Relaxed surfaces of MoAl8Fe3 (P4/mmm)

Miller indices refer to the conventional cell with roughly a = 3.1 Å, c = 16.5 Å. A slab's termination, or an adsorbate's site, needn't be the most stable one. Unless it was free, the lattice is the bulk crystal's, which may come from another functional.

A (001) slab (16 Al, 6 Fe and 2 Mo atoms), relaxed in r2SCAN with the first 10 atoms held:
24
Lattice="4.3003 0 0 0 4.3052 0 0 0 30.3119" pbc="T T F"
Fe 0 0 12.756
Fe 2.15 2.153 12.756
Al 2.15 0 14.052
Al 0 2.153 14.052
Al 0 0 15.636
Al 2.15 2.153 15.636
Fe 2.15 0 16.929
Fe 0 2.153 16.929
Al 0 0 18.223
Al 2.15 2.153 18.223
Al 0 0 7.274
Al 2.15 2.153 7.274
Fe 2.15 0 8.538
Fe 0 2.153 8.538
Al 0 0 9.871
Al 2.15 2.153 9.871
Al 2.15 0 11.467
Al 0 2.153 11.467
Al 2.15 0 19.805
Al 0 2.153 19.805
Mo 0 0 21.296
Mo 2.15 2.153 21.296
Al 2.15 0 22.748
Al 0 2.153 22.748
